Relaxed structures from a DFT study of one Ta atom on free-standing monolayer 1H-MoSe2 with one Se vacancy in the upper face

They can include metastable forms and reference structures, such as a clean host or a free molecule. Learned potentials proposed many of the starting structures, and made any amorphous part.

A slab (Mo27Se53Ta, net moment 3 μB), relaxed in r2SCAN+rVV10:
81
Lattice="14.8664 8.5831 0 -14.8664 8.5831 0 0 0 17" pbc="T T F"
Se -14.852 8.574 6.716
Se 1.645 2.936 6.835
Se -11.482 8.53 6.837
Se -1.72 14.272 6.836
Se 1.737 14.261 6.838
Se -1.641 2.852 6.908
Se -9.836 5.678 6.919
Se 0.002 5.747 6.939
Se 11.576 8.577 6.908
Se -9.903 11.431 6.939
Se 0.015 11.442 6.939
Se -4.977 14.29 6.939
Se -4.938 2.85 6.953
Se -6.57 5.708 6.963
Se -3.286 5.713 6.961
Se 3.312 5.723 6.956
Se 6.604 5.711 6.965
Se -8.235 8.576 6.957
Se -4.94 8.575 6.974
Se -1.644 8.59 6.965
Se 1.666 8.586 6.963
Se 4.97 8.572 6.974
Se 8.275 8.571 6.962
Se -6.603 11.429 6.962
Se -3.301 11.435 6.956
Se 3.321 11.426 6.957
Se 6.637 11.418 6.963
Mo -13.212 9.513 8.385
Mo 0.021 15.269 8.386
Mo -1.536 0.887 8.527
Mo -11.509 6.644 8.538
Mo -6.583 3.8 8.62
Mo -3.278 3.788 8.601
Mo 0 3.807 8.554
Mo 3.29 3.783 8.576
Mo -8.234 6.66 8.607
Mo -4.931 6.663 8.628
Mo -1.64 6.676 8.616
Mo 1.656 6.671 8.611
Mo 4.958 6.66 8.627
Mo 8.265 6.664 8.616
Mo 11.568 6.678 8.555
Mo -9.929 9.52 8.58
Mo -6.599 9.529 8.626
Mo -3.29 9.541 8.627
Mo 0.013 9.545 8.616
Mo 3.314 9.532 8.626
Mo 6.63 9.52 8.628
Mo 9.947 9.527 8.601
Mo -8.261 12.381 8.616
Mo -4.95 12.395 8.611
Mo -1.631 12.424 8.576
Mo 1.657 12.421 8.58
Mo 4.981 12.383 8.607
Se 1.587 2.746 10.179
Se -1.584 2.764 10.225
Se -9.897 5.713 10.246
Se -11.678 8.542 10.207
Se 11.681 8.572 10.225
Se -9.934 11.419 10.248
Se 0.01 11.476 10.249
Se -1.586 14.417 10.179
Se 1.629 14.424 10.206
Se -4.918 2.838 10.269
Se -6.588 5.71 10.278
Se -3.272 5.691 10.274
Se 0.008 5.69 10.25
Se 3.292 5.678 10.261
Se 6.613 5.705 10.278
Ta -14.526 8.388 10.27
Se -8.281 8.575 10.259
Se -4.94 8.578 10.284
Se -1.635 8.585 10.278
Se 1.658 8.577 10.277
Se 4.967 8.571 10.284
Se 8.302 8.57 10.274
Se -6.6 11.441 10.277
Se 6.626 11.433 10.278
Se -3.272 11.475 10.261
Se 3.299 11.466 10.259
Se -4.925 14.313 10.251

A slab (Mo27Se53Ta, net moment 1 μB), relaxed in r2SCAN+rVV10:
81
Lattice="14.8664 8.5831 0 -14.8664 8.5831 0 0 0 17" pbc="T T F"
Ta 0.208 1.891 5.859
Se -1.668 2.891 7.686
Se 11.527 8.583 7.726
Se 14.823 8.582 7.656
Se -1.646 14.286 7.749
Se 1.67 14.258 7.715
Se 1.639 2.826 7.801
Se -6.615 5.732 7.815
Se -3.325 5.748 7.806
Se -0.006 5.74 7.794
Se 3.309 5.726 7.813
Se 6.605 5.721 7.825
Se -11.579 8.592 7.751
Se -8.273 8.592 7.82
Se -4.969 8.596 7.83
Se -1.664 8.592 7.821
Se 1.651 8.58 7.821
Se 4.954 8.578 7.827
Se 8.249 8.582 7.809
Se -9.899 11.443 7.81
Se -6.61 11.444 7.826
Se -3.31 11.443 7.814
Se -0.004 11.432 7.803
Se 3.307 11.426 7.808
Se 6.603 11.437 7.814
Se 9.889 11.455 7.795
Se -4.961 14.3 7.799
Se 4.965 14.295 7.792
Mo -1.639 0.974 9.31
Mo 0.079 15.298 9.313
Mo -3.308 3.817 9.439
Mo -0.026 3.803 9.423
Mo 11.586 6.697 9.413
Mo -13.301 9.429 9.383
Mo 9.923 9.542 9.438
Mo -1.643 12.411 9.446
Mo 1.649 12.408 9.443
Mo 3.275 15.26 9.407
Mo -6.615 3.819 9.466
Mo 3.308 3.803 9.453
Mo 6.602 3.812 9.48
Mo -8.275 6.679 9.467
Mo -4.967 6.683 9.478
Mo -1.661 6.674 9.466
Mo 1.646 6.663 9.469
Mo 4.95 6.669 9.482
Mo 8.267 6.678 9.47
Mo -9.953 9.537 9.459
Mo -6.625 9.542 9.486
Mo -3.31 9.548 9.483
Mo -0.003 9.537 9.474
Mo 3.301 9.534 9.481
Mo 6.61 9.535 9.479
Mo -4.952 12.406 9.473
Mo 4.948 12.396 9.463
Se 11.669 8.605 11.048
Se -1.561 14.41 11.034
Se -1.626 2.787 11.061
Se 1.587 2.755 11.057
Se -4.942 2.86 11.105
Se 4.93 2.851 11.127
Se -6.623 5.724 11.13
Se -3.306 5.702 11.12
Se -0.011 5.687 11.108
Se 3.288 5.692 11.13
Se 6.615 5.724 11.135
Se 9.954 5.749 11.106
Se -11.683 8.554 11.088
Se -8.303 8.585 11.127
Se -4.966 8.59 11.141
Se -1.656 8.58 11.132
Se 1.645 8.573 11.132
Se 4.956 8.581 11.139
Se 8.29 8.589 11.122
Se 6.602 11.45 11.128
Se -6.607 11.454 11.139
Se -3.287 11.475 11.129
Se 0 11.466 11.114
Se 3.288 11.462 11.123
Se 4.915 14.319 11.099
Se 1.611 14.383 11.072

A slab (Mo27Se53Ta, net moment 1 μB), relaxed in r2SCAN+rVV10:
81
Lattice="14.8664 8.5831 0 -14.8664 8.5831 0 0 0 17" pbc="T T F"
Ta -13.129 7.832 5.86
Se -1.684 2.904 7.714
Se 11.547 8.599 7.747
Se -1.669 14.276 7.725
Se 1.67 14.278 7.683
Se -0.023 17.133 7.659
Se 1.652 2.845 7.751
Se 4.96 2.873 7.809
Se -6.61 5.725 7.82
Se -3.318 5.737 7.807
Se -0.004 5.737 7.792
Se 3.304 5.708 7.819
Se 6.606 5.721 7.825
Se 9.903 5.721 7.798
Se -11.599 8.591 7.801
Se -8.253 8.588 7.812
Se -4.96 8.587 7.827
Se -1.66 8.585 7.813
Se 1.657 8.573 7.815
Se 4.96 8.567 7.829
Se 8.255 8.58 7.812
Se -6.609 11.445 7.824
Se -3.31 11.438 7.808
Se -0.002 11.422 7.794
Se 3.315 11.415 7.806
Se 6.609 11.432 7.82
Se 9.898 11.45 7.802
Se 4.968 14.292 7.794
Mo -1.583 1.006 9.311
Mo 0.026 15.262 9.309
Mo 1.516 0.935 9.384
Mo -3.296 3.81 9.442
Mo -0.013 3.792 9.407
Mo 9.926 9.54 9.445
Mo -1.641 12.408 9.438
Mo 1.652 12.396 9.44
Mo 3.28 15.244 9.422
Mo -3.274 15.271 9.412
Mo -6.609 3.814 9.473
Mo 3.283 3.78 9.459
Mo 6.602 3.813 9.48
Mo -8.273 6.679 9.468
Mo -4.96 6.677 9.48
Mo -1.657 6.673 9.462
Mo 1.647 6.663 9.467
Mo 4.951 6.66 9.485
Mo 8.267 6.677 9.472
Mo -9.919 9.548 9.452
Mo -6.616 9.537 9.482
Mo -3.304 9.542 9.478
Mo 0 9.531 9.465
Mo 3.304 9.526 9.478
Mo 6.614 9.528 9.482
Mo -4.95 12.405 9.469
Mo 4.949 12.393 9.465
Se 11.697 8.611 11.033
Se -1.58 14.388 11.047
Se -1.606 2.79 11.071
Se 1.567 2.774 11.088
Se -4.937 2.852 11.113
Se -6.619 5.723 11.131
Se -3.296 5.702 11.122
Se -0.009 5.683 11.099
Se 3.283 5.686 11.127
Se 6.616 5.72 11.139
Se 9.956 5.748 11.105
Se -11.686 8.581 11.057
Se -8.292 8.587 11.129
Se -4.958 8.586 11.138
Se -1.65 8.578 11.128
Se 1.646 8.571 11.129
Se 4.956 8.573 11.14
Se 8.294 8.584 11.128
Se -9.932 11.429 11.126
Se 6.603 11.444 11.131
Se -6.602 11.452 11.135
Se -3.283 11.47 11.121
Se 0.005 11.459 11.104
Se 3.286 11.454 11.119
Se 4.92 14.316 11.107
Se 1.602 14.366 11.062

A slab (Mo27Se53Ta, net moment 3 μB), relaxed in r2SCAN+rVV10:
81
Lattice="14.8664 8.5831 0 -14.8664 8.5831 0 0 0 17" pbc="T T F"
Se 2.169 13.813 6.399
Se -0.248 0.382 6.8
Se -11.764 8.483 6.818
Se 1.612 2.968 6.894
Se -1.748 3.102 6.887
Se -9.662 5.584 6.866
Se 4.902 2.845 6.98
Se -6.549 5.689 7.046
Se 3.3 5.727 7.047
Se 9.879 5.708 7.03
Se -3.336 5.803 7.038
Se -0.018 5.805 7.019
Se -8.29 8.56 6.971
Se -4.982 8.605 7.022
Se -1.675 8.609 7.029
Se 1.673 8.571 7.041
Se 3.433 11.263 6.995
Se -6.637 11.447 7.026
Se -0.058 11.402 6.964
Se -3.311 11.488 7.05
Se 6.591 5.712 7.064
Se 5.001 8.53 7.084
Se 8.288 8.568 7.116
Se 11.5 8.569 7.109
Se 6.692 11.353 7.064
Se 9.915 11.424 7.097
Se -1.437 14.45 7.265
Mo 0.976 15.581 7.521
Mo 3.497 15.069 8.404
Mo 1.431 1.101 8.482
Mo 1.686 12.33 8.487
Mo -1.727 1.298 8.6
Mo -0.046 3.863 8.627
Mo -8.247 6.648 8.645
Mo -10.016 9.483 8.567
Mo 5.023 12.359 8.645
Mo 3.239 3.776 8.653
Mo -3.324 3.912 8.706
Mo 4.943 6.64 8.734
Mo 8.249 6.637 8.741
Mo -4.967 6.719 8.707
Mo -1.673 6.723 8.695
Mo 1.643 6.683 8.699
Mo -6.663 9.528 8.659
Mo 0.007 9.546 8.673
Mo 3.334 9.479 8.722
Mo -3.336 9.558 8.685
Mo -8.316 12.36 8.675
Mo -4.994 12.404 8.708
Mo -1.625 12.363 8.725
Mo 8.278 12.383 8.737
Mo 6.627 9.49 8.766
Mo 9.932 9.531 8.774
Mo -3.409 15.156 8.771
Ta -0.808 16.101 9.283
Se 1.469 14.495 9.761
Se -11.776 8.474 10.058
Se 1.535 2.784 10.299
Se -0.016 5.739 10.333
Se -8.38 8.576 10.268
Se -5.009 8.624 10.346
Se -1.66 8.627 10.343
Se -9.999 11.336 10.28
Se -6.67 11.41 10.335
Se 0.076 11.475 10.291
Se 3.282 11.484 10.268
Se 4.94 14.286 10.288
Se -4.93 2.886 10.403
Se -1.651 2.992 10.379
Se -6.622 5.747 10.357
Se 3.262 5.657 10.352
Se 6.57 5.653 10.376
Se -3.321 5.8 10.376
Se 4.953 8.539 10.412
Se 8.289 8.545 10.425
Se 1.637 8.58 10.363
Se 11.779 8.574 10.368
Se -3.327 11.427 10.352
Se 6.608 11.432 10.383
Se -5.032 14.255 10.433
Se -1.804 14.171 10.601

A slab (Mo27Se53Ta, net moment 3 μB), relaxed in r2SCAN+rVV10:
81
Lattice="14.8664 8.5831 0 -14.8664 8.5831 0 0 0 17" pbc="T T F"
Se -0.008 0.142 6.682
Se -1.68 3.029 6.724
Se 1.652 3.116 6.659
Se 9.657 5.587 6.835
Se -0.024 5.883 6.832
Se -1.921 14.162 6.773
Se 1.854 14.225 6.8
Se 5.169 14.166 6.83
Se -6.552 5.663 6.941
Se 6.518 5.688 6.93
Se -3.326 5.76 6.898
Se 3.299 5.807 6.878
Se -11.602 8.523 6.888
Se -8.304 8.525 6.929
Se -5.017 8.559 6.926
Se -1.696 8.648 6.897
Se 4.986 8.593 6.93
Se 1.655 8.664 6.896
Se -9.961 11.407 6.891
Se -6.718 11.361 6.932
Se -3.419 11.401 6.931
Se 3.366 11.433 6.927
Se 6.693 11.363 6.945
Se 9.949 11.374 6.931
Se -0.032 11.499 6.895
Se 8.297 8.532 6.956
Se 11.633 8.495 6.972
Mo 1.546 1.361 8.337
Mo -1.475 1.271 8.417
Mo -0.013 3.95 8.441
Mo 1.327 16.033 8.414
Mo -3.266 3.833 8.539
Mo 3.254 3.867 8.502
Mo -1.669 6.736 8.536
Mo 1.632 6.746 8.527
Mo -9.978 9.504 8.548
Mo 1.66 12.374 8.546
Mo 3.615 15 8.535
Ta -1.261 15.777 8.526
Mo 6.51 3.769 8.582
Mo -8.216 6.606 8.594
Mo 8.168 6.602 8.6
Mo -4.949 6.666 8.589
Mo 4.914 6.692 8.581
Mo -6.682 9.473 8.599
Mo -3.376 9.518 8.578
Mo 3.33 9.547 8.577
Mo 6.653 9.483 8.612
Mo 9.979 9.478 8.594
Mo -0.025 9.591 8.55
Mo -5.104 12.34 8.592
Mo -1.736 12.347 8.561
Mo 8.327 12.339 8.604
Mo 5.062 12.35 8.592
Mo -3.674 14.991 8.562
Se 11.858 8.526 10.105
Se -11.845 8.554 10.062
Se -4.859 2.807 10.237
Se 4.832 2.822 10.203
Se -1.551 2.956 10.202
Se 1.557 2.971 10.173
Se -3.274 5.729 10.215
Se 3.244 5.745 10.199
Se -0.013 5.797 10.169
Se -8.358 8.536 10.24
Se -1.67 8.618 10.212
Se 1.632 8.628 10.206
Se -3.391 11.403 10.225
Se 3.324 11.448 10.22
Se -0.021 11.484 10.209
Se 1.69 14.302 10.18
Se 9.695 5.599 10.341
Se -6.551 5.675 10.257
Se 6.5 5.678 10.252
Se 8.32 8.526 10.259
Se -5 8.558 10.257
Se 4.954 8.579 10.256
Se -6.729 11.37 10.256
Se 6.683 11.376 10.269
Se -1.857 14.174 10.332
Se 5.101 14.196 10.327

A slab (Mo27Se53Ta, net moment 3 μB), relaxed in r2SCAN+rVV10:
81
Lattice="14.8664 8.5831 0 -14.8664 8.5831 0 0 0 17" pbc="T T F"
Se 9.483 5.491 6.551
Se -1.972 14.155 6.595
Se -1.649 3.003 6.714
Se 1.638 2.958 6.742
Se -4.936 2.87 6.831
Se 6.41 5.631 6.822
Se -0.031 5.822 6.842
Se 8.223 8.546 6.8
Se 4.935 8.573 6.848
Se 11.606 8.644 6.761
Se -9.77 5.656 6.877
Se -6.561 5.726 6.91
Se 3.235 5.739 6.854
Se -3.314 5.779 6.876
Se -4.99 8.603 6.932
Se 1.625 8.645 6.873
Se -1.686 8.654 6.898
Se -6.739 11.327 6.893
Se -9.995 11.351 6.908
Se -3.331 11.435 6.917
Se 6.657 11.421 6.875
Se 0.012 11.538 6.931
Se 3.354 11.458 6.904
Se 0.019 17.137 6.861
Se -11.592 8.497 6.993
Se -8.321 8.548 6.954
Se 1.749 14.333 7.082
Mo 10.97 6.537 8.148
Mo -1.538 1.229 8.398
Mo 8.089 6.585 8.42
Mo 9.931 9.506 8.43
Mo 1.548 1.174 8.457
Mo -6.55 3.788 8.534
Mo -3.269 3.833 8.494
Mo 3.235 3.824 8.518
Mo 6.499 3.768 8.542
Mo -0.012 3.882 8.465
Mo -1.668 6.729 8.534
Mo 1.616 6.722 8.516
Mo 4.878 6.662 8.511
Mo 3.324 9.531 8.527
Mo 6.624 9.493 8.494
Mo -0.019 9.592 8.548
Mo -5.083 12.371 8.474
Mo -1.663 12.503 8.54
Ta -1.507 15.703 8.459
Mo -8.204 6.631 8.597
Mo -4.934 6.691 8.572
Mo -9.989 9.484 8.605
Mo -6.67 9.493 8.603
Mo -3.336 9.571 8.581
Mo 1.73 12.337 8.622
Mo 5.052 12.361 8.572
Mo 3.576 15.073 8.64
Mo 1.039 15.838 8.939
Se 11.719 8.498 9.968
Se 9.769 5.692 10.104
Se 8.29 8.506 10.095
Se 9.978 11.364 10.142
Se 4.852 2.84 10.218
Se -1.598 2.918 10.186
Se 1.56 2.923 10.197
Se -6.528 5.675 10.229
Se -3.278 5.716 10.193
Se 3.241 5.736 10.178
Se 6.509 5.699 10.167
Se -0.018 5.765 10.166
Se -11.872 8.521 10.219
Se -4.968 8.595 10.248
Se -1.663 8.626 10.215
Se 1.643 8.613 10.184
Se 4.972 8.558 10.171
Se -6.682 11.434 10.202
Se 3.402 11.359 10.231
Se 6.699 11.359 10.192
Se -0.012 11.477 10.215
Se -3.341 11.559 10.167
Se -9.708 5.608 10.328
Se -8.322 8.545 10.269
Se 2.014 14.091 10.44
Se -1.087 14.431 10.449

A slab (Mo27Se53Ta, net moment 3 μB), relaxed in r2SCAN+rVV10:
81
Lattice="14.8664 8.5831 0 -14.8664 8.5831 0 0 0 17" pbc="T T F"
Se -1.628 13.472 6.138
Se -0.022 0.095 7.202
Se 11.532 8.59 7.286
Se -1.679 2.881 7.398
Se 1.685 2.867 7.416
Se -11.499 8.594 7.445
Se -1.656 8.555 7.447
Se -3.424 11.366 7.373
Se 0.124 11.355 7.365
Se -4.981 2.874 7.468
Se 4.952 2.872 7.492
Se -9.855 5.721 7.466
Se -6.595 5.73 7.484
Se -3.309 5.714 7.468
Se 0.003 5.711 7.46
Se 3.297 5.723 7.488
Se 6.549 5.725 7.503
Se 9.793 5.756 7.468
Se -8.255 8.592 7.487
Se -4.978 8.562 7.47
Se 1.675 8.557 7.466
Se 4.95 8.582 7.501
Se 8.218 8.577 7.516
Se -6.657 11.445 7.483
Se 6.607 11.446 7.492
Se 3.338 11.454 7.468
Se 1.671 14.394 7.506
Ta -1.53 15.251 7.7
Mo -1.639 12.358 8.818
Mo -13.234 9.488 9.02
Mo 13.222 9.522 8.962
Mo -6.609 3.828 9.142
Mo -3.302 3.794 9.114
Mo 0.004 3.764 9.077
Mo 3.291 3.81 9.135
Mo -11.463 6.679 9.137
Mo -8.233 6.682 9.148
Mo -4.941 6.671 9.141
Mo -1.653 6.657 9.118
Mo 1.64 6.662 9.135
Mo -6.609 9.533 9.14
Mo -3.313 9.533 9.096
Mo 0.008 9.526 9.091
Mo 3.298 9.544 9.137
Mo -9.908 9.553 9.143
Mo 9.922 9.558 9.121
Mo -4.974 12.417 9.091
Mo 1.657 12.406 9.082
Mo 4.969 12.418 9.146
Mo 6.577 3.825 9.162
Mo 4.917 6.676 9.169
Mo 8.171 6.659 9.181
Mo 11.233 6.884 9.189
Mo 6.591 9.551 9.162
Mo 0.479 15.708 9.264
Se -1.567 14.491 10.231
Se -3.215 11.528 10.646
Se -0.074 11.515 10.648
Se -1.602 2.75 10.713
Se 1.605 2.752 10.74
Se -4.954 2.865 10.786
Se 4.931 2.862 10.814
Se -9.86 5.73 10.819
Se -6.584 5.731 10.808
Se -3.282 5.696 10.787
Se -0.012 5.668 10.764
Se 3.258 5.704 10.814
Se 6.541 5.715 10.846
Se -11.635 8.589 10.769
Se -8.26 8.595 10.807
Se -4.932 8.599 10.788
Se -1.651 8.591 10.757
Se 1.626 8.591 10.782
Se 4.929 8.599 10.817
Se 8.262 8.602 10.802
Se 11.614 8.691 10.813
Se -6.591 11.448 10.781
Se 3.277 11.465 10.777
Se 6.607 11.461 10.813
Se 9.825 5.672 10.861
Se 1.747 14.316 10.861

A slab (Mo27Se53Ta, net moment 3 μB), relaxed in r2SCAN+rVV10:
81
Lattice="14.8664 8.5831 0 -14.8664 8.5831 0 0 0 17" pbc="T T F"
Se -1.667 13.84 5.679
Ta -1.539 15.087 7.629
Se -0.009 0.016 7.693
Se 11.603 8.525 7.817
Se 1.674 2.827 7.895
Se -1.664 2.85 7.857
Se -6.61 5.735 7.941
Se -3.307 5.729 7.931
Se 0.002 5.731 7.923
Se -11.569 8.589 7.912
Se 6.593 11.441 7.944
Se 9.904 11.43 7.922
Se 4.932 14.306 7.936
Se 3.306 5.72 7.951
Se 6.62 5.719 7.976
Se -8.264 8.595 7.956
Se -4.944 8.615 7.966
Se -1.656 8.614 7.957
Se 1.638 8.607 7.959
Se 4.948 8.581 7.964
Se 8.252 8.56 7.952
Se -9.903 11.446 7.956
Se -6.595 11.452 7.982
Se -3.264 11.526 7.987
Se -0.044 11.513 7.973
Se 3.275 11.455 7.961
Se -4.92 14.29 7.988
Se 1.527 14.317 7.98
Mo -0.002 3.768 9.532
Mo -13.312 9.457 9.504
Mo 13.288 9.491 9.452
Mo -6.607 3.813 9.585
Mo -3.291 3.787 9.56
Mo 3.29 3.791 9.594
Mo 6.603 3.81 9.631
Mo -8.274 6.678 9.598
Mo -4.95 6.679 9.601
Mo -1.653 6.673 9.591
Mo 1.644 6.673 9.598
Mo 4.95 6.669 9.62
Mo 8.274 6.675 9.638
Mo -9.94 9.538 9.603
Mo -6.614 9.538 9.625
Mo 3.296 9.546 9.618
Mo 6.615 9.536 9.609
Mo 9.942 9.511 9.571
Mo -3.289 9.571 9.628
Mo -0.013 9.565 9.622
Mo -4.944 12.414 9.645
Mo 1.628 12.416 9.629
Mo 4.942 12.405 9.604
Mo -1.633 12.53 9.635
Mo 3.265 15.271 9.584
Mo 11.575 6.691 9.67
Mo 0.066 15.47 9.691
Se -1.598 2.753 11.173
Se 1.584 2.75 11.198
Se -9.937 5.741 11.246
Se -6.609 5.72 11.248
Se -3.292 5.689 11.239
Se -0.006 5.671 11.222
Se -11.689 8.585 11.22
Se 11.682 8.632 11.222
Se 9.927 11.423 11.222
Se 4.928 2.852 11.271
Se 3.279 5.699 11.261
Se 6.601 5.724 11.285
Se -8.29 8.577 11.266
Se -4.947 8.586 11.271
Se -1.649 8.578 11.267
Se 1.64 8.583 11.266
Se 4.956 8.586 11.271
Se 8.3 8.601 11.26
Se -6.609 11.438 11.29
Se -3.255 11.496 11.286
Se -0.027 11.485 11.286
Se 3.296 11.458 11.275
Se 6.61 11.455 11.254
Se -4.957 14.3 11.321
Se 1.65 14.355 11.288
Se -1.578 14.454 11.309

A slab (Mo27Se53Ta, net moment 3 μB), relaxed in r2SCAN+rVV10:
81
Lattice="14.8664 8.5831 0 -14.8664 8.5831 0 0 0 17" pbc="T T F"
Se 11.338 9.267 6.424
Se -1.171 13.769 6.426
Se 14.749 8.516 6.769
Se -1.673 3.037 6.944
Ta 12.386 7.152 6.928
Se 1.793 14.199 6.944
Se 1.642 2.831 6.993
Se -11.594 8.591 6.993
Se 4.963 2.866 7.079
Se -5.064 3.021 7.116
Se -9.87 5.703 7.089
Se 3.308 5.706 7.103
Se 6.633 5.731 7.132
Se -6.623 5.771 7.137
Se -3.332 5.792 7.106
Se 0.004 5.768 7.089
Se 1.686 8.545 7.137
Se -8.272 8.596 7.103
Se -4.967 8.596 7.14
Se -1.65 8.573 7.136
Se 4.961 8.567 7.14
Se 8.228 8.589 7.107
Se 0.084 11.271 7.116
Se -3.314 11.415 7.108
Se 3.35 11.386 7.106
Se -6.587 11.463 7.132
Se 6.599 11.451 7.135
Se 10.086 5.823 7.225
Mo -1.76 1.03 8.391
Mo 0.012 15.128 8.391
Mo 1.477 0.853 8.545
Mo -0.001 3.798 8.661
Mo 3.274 3.763 8.715
Mo -3.31 3.864 8.717
Mo -11.578 6.684 8.661
Mo -9.971 9.537 8.714
Mo 9.919 9.607 8.67
Mo -1.587 12.37 8.67
Mo 1.691 12.369 8.717
Mo 6.602 3.812 8.77
Mo -6.658 3.878 8.808
Mo 1.664 6.644 8.777
Mo 4.951 6.649 8.78
Mo -8.281 6.703 8.777
Mo -4.968 6.698 8.803
Mo -1.661 6.671 8.779
Mo 8.276 6.706 8.796
Mo -6.633 9.547 8.78
Mo -3.297 9.537 8.79
Mo 0.029 9.462 8.808
Mo 3.316 9.516 8.803
Mo 6.611 9.543 8.79
Mo -4.921 12.397 8.796
Mo 4.947 12.393 8.779
Mo 11.581 6.687 9.159
Se 1.551 2.692 10.287
Se -1.613 2.756 10.261
Se -11.759 8.58 10.287
Se 1.58 14.392 10.261
Se 4.909 2.834 10.393
Se -4.953 2.886 10.383
Se -0.002 5.648 10.394
Se 3.291 5.641 10.416
Se -3.301 5.707 10.438
Se 6.603 5.717 10.433
Se -9.976 5.758 10.394
Se -8.336 8.613 10.416
Se -4.972 8.611 10.45
Se 4.971 8.556 10.45
Se 8.321 8.629 10.405
Se 11.675 8.777 10.361
Se -6.614 11.443 10.433
Se 0.023 11.435 10.383
Se -3.233 11.475 10.405
Se 3.292 11.455 10.438
Se -1.429 14.306 10.361
Se -6.641 5.772 10.467
Se 1.678 8.53 10.467
Se -1.657 8.559 10.46
Se 6.583 11.452 10.46
Se 9.79 5.652 10.576

A slab (Mo27Se53Ta, net moment 3 μB), relaxed in r2SCAN+rVV10:
81
Lattice="14.8664 8.5831 0 -14.8664 8.5831 0 0 0 17" pbc="T T F"
Se -1.913 2.706 6.651
Se 14.802 8.579 6.737
Se 11.446 8.502 6.795
Se -11.547 8.559 6.824
Se 1.622 8.796 6.8
Se -9.699 11.295 6.756
Se -1.662 14.303 6.831
Se 1.604 14.321 6.839
Se 1.704 2.795 6.857
Se -6.616 5.669 6.89
Se -3.349 5.674 6.899
Se -0.042 5.743 6.923
Se 3.295 5.719 6.914
Se 6.59 5.678 6.902
Se -8.208 8.498 6.879
Se -4.938 8.542 6.91
Se 8.191 8.539 6.886
Se -1.664 8.581 6.925
Se 4.911 8.577 6.917
Se -6.548 11.384 6.892
Se -3.293 11.426 6.89
Se 6.558 11.412 6.888
Se 9.811 11.394 6.879
Se -0.037 11.502 6.895
Se 3.28 11.494 6.897
Se -4.999 14.248 6.864
Se 4.954 14.282 6.865
Mo -13.275 9.377 8.427
Mo 13.115 9.395 8.409
Mo -0.04 15.364 8.441
Ta -0.478 3.396 8.515
Mo 3.731 3.52 8.531
Mo -3.403 3.736 8.536
Mo 1.624 4.7 8.545
Mo -8.26 6.618 8.543
Mo 8.237 6.627 8.543
Mo -9.852 9.469 8.524
Mo 9.856 9.477 8.522
Mo -8.202 12.319 8.55
Mo -4.936 12.365 8.548
Mo -1.671 12.44 8.543
Mo 4.936 12.407 8.549
Mo 1.613 12.454 8.543
Mo -3.341 15.221 8.489
Mo 3.283 15.253 8.493
Mo -4.974 6.622 8.563
Mo -1.745 6.657 8.565
Mo 4.97 6.667 8.566
Mo 1.608 7.134 8.575
Mo -6.589 9.481 8.557
Mo -3.303 9.538 8.569
Mo 6.563 9.518 8.559
Mo -0.009 9.618 8.572
Mo 3.263 9.602 8.571
Mo 8.198 12.349 8.552
Se 1.628 2.682 10.134
Se -11.643 8.543 10.15
Se -3.346 5.644 10.215
Se -6.631 5.667 10.217
Se -0.039 5.712 10.19
Se 3.289 5.688 10.205
Se 6.608 5.674 10.207
Se -8.241 8.498 10.206
Se -4.948 8.541 10.219
Se 8.23 8.538 10.2
Se 11.551 8.491 10.153
Se -1.666 8.579 10.217
Se 4.922 8.577 10.218
Se -6.549 11.393 10.215
Se 6.557 11.422 10.221
Se 9.828 11.372 10.2
Se -3.288 11.458 10.222
Se -0.037 11.536 10.221
Se 3.274 11.527 10.216
Se -4.955 14.279 10.189
Se 4.913 14.312 10.19
Se -1.632 14.42 10.157
Se 1.572 14.435 10.154
Se -1.861 2.589 10.348
Se 1.623 8.803 10.349
Se -9.726 11.278 10.32

A slab (Mo27Se53Ta, net moment 3 μB), relaxed in r2SCAN+rVV10:
81
Lattice="14.8664 8.5831 0 -14.8664 8.5831 0 0 0 17" pbc="T T F"
Se -1.895 2.716 6.113
Se 1.818 2.742 6.153
Se 11.46 8.478 6.236
Se -0.024 17.124 6.162
Se -9.881 5.716 6.35
Se 3.391 5.701 6.291
Se -11.537 8.535 6.27
Se 1.65 8.735 6.279
Se 3.318 11.509 6.34
Se -4.992 14.229 6.346
Se -1.644 14.247 6.3
Se 1.624 14.29 6.295
Se -6.58 5.711 6.418
Se 6.603 5.707 6.374
Se 8.232 8.545 6.351
Se -8.241 8.564 6.383
Se 4.964 8.586 6.375
Se -9.876 11.418 6.353
Se -6.609 11.4 6.394
Se -3.299 11.389 6.409
Se -0.018 11.419 6.404
Se 6.616 11.436 6.378
Se 9.868 11.427 6.388
Se -3.234 5.723 6.542
Se -4.933 8.55 6.455
Se -1.64 8.467 6.556
Se 0.064 5.653 6.867
Ta -0.074 3.23 7.721
Mo -13.254 9.434 7.841
Mo 13.157 9.356 7.814
Mo 1.957 6.918 7.938
Mo -0.023 15.333 7.887
Mo 3.339 3.775 7.999
Mo 8.258 6.645 8.021
Mo -8.268 6.666 8.043
Mo 4.946 6.654 8.024
Mo -9.938 9.513 8.002
Mo 6.617 9.522 8.028
Mo 9.901 9.47 7.991
Mo 3.323 9.628 8.002
Mo -8.267 12.378 8.036
Mo -4.963 12.365 8.045
Mo -1.65 12.405 8.038
Mo 1.649 12.429 8.008
Mo 4.96 12.413 8.023
Mo -3.31 15.205 7.95
Mo 3.28 15.248 7.96
Mo -3.332 3.73 8.052
Mo -4.968 6.644 8.118
Mo -6.621 9.515 8.073
Mo -3.303 9.537 8.118
Mo 0.03 9.542 8.096
Mo 8.243 12.369 8.059
Mo -1.69 6.651 8.355
Mo 0.771 5.146 9.267
Se -1.63 2.575 9.603
Se 11.62 8.497 9.6
Se -11.684 8.552 9.601
Se -1.605 14.403 9.622
Se 1.58 14.413 9.612
Se 1.642 2.744 9.652
Se -6.658 5.689 9.732
Se 6.602 5.712 9.686
Se 8.271 8.547 9.679
Se -8.312 8.569 9.699
Se 4.95 8.594 9.663
Se 1.742 8.659 9.714
Se 9.893 11.347 9.692
Se -9.923 11.404 9.675
Se -6.622 11.436 9.712
Se 6.588 11.424 9.698
Se -3.299 11.486 9.729
Se 0.02 11.497 9.704
Se 3.304 11.509 9.685
Se -4.935 14.293 9.664
Se 4.91 14.32 9.667
Se -3.426 5.569 9.806
Se 3.267 5.648 9.776
Se -4.982 8.576 9.761
Se -1.646 8.696 9.82
Se -0.651 6.001 10.887
